Relaxed point defects in ZrTaCu (P4/nmm)

Each is one defect in a periodic cell, named by the atoms that it adds and removes. Nearby atoms may have rearranged, and its site needn't be the most stable one. Unless it was free, the lattice is the bulk crystal's, which may come from another functional.

One interstitial N atom (Cu16NTa16Zr16), relaxed in r2SCAN with the lattice free:
49
Lattice="-6.689 -6.7519 0 -6.689 6.7519 0 6.689 0 -9.3769" pbc="T T T"
Cu -0.769 -4.312 -8.766
Cu -4.178 -0.903 -8.769
Cu -0.897 -0.753 -8.766
Cu 2.511 -0.812 -8.787
Cu -0.897 2.44 -8.766
Cu 2.511 2.499 -8.787
Cu -4.178 2.59 -8.769
Cu -0.769 5.999 -8.766
Zr -2.463 -2.592 -7.334
Zr 0.797 -2.473 -7.334
Zr 0.816 0.843 -7.26
Zr 4.207 0.843 -7.26
Zr 0.797 4.16 -7.334
Zr -2.463 4.279 -7.334
Zr -5.773 0.843 -7.201
Zr -2.582 0.843 -7.201
N -4.178 0.843 -5.577
Ta -4.178 -4.229 -5.461
Ta -0.795 -4.22 -5.459
Ta -4.178 -1.209 -5.51
Ta -7.484 -0.845 -5.459
Ta -0.871 -0.845 -5.459
Ta 2.511 -0.836 -5.461
Ta -0.871 2.532 -5.459
Ta -4.178 2.896 -5.51
Ta -9.13 0.843 -3.959
Ta -5.767 0.843 -4.034
Ta -2.588 0.843 -4.034
Ta 0.775 0.843 -3.959
Ta -5.893 -2.588 -3.904
Ta -2.462 -2.588 -3.904
Ta -5.893 4.274 -3.904
Ta -2.462 4.274 -3.904
Zr -4.178 -0.841 -2.155
Zr -4.178 2.527 -2.155
Zr -7.528 -4.243 -2.125
Zr -4.178 -4.228 -2.145
Zr -10.867 -0.838 -2.145
Zr -7.516 -0.823 -2.125
Zr -0.839 -0.823 -2.125
Zr -7.516 2.509 -2.125
Cu -9.183 -2.541 -0.675
Cu -5.861 -2.524 -0.675
Cu -2.494 -2.524 -0.675
Cu -5.861 4.211 -0.675
Cu -5.788 -5.909 -0.607
Cu -9.256 0.843 -0.607
Cu -5.826 0.843 -0.632
Cu -2.529 0.843 -0.632
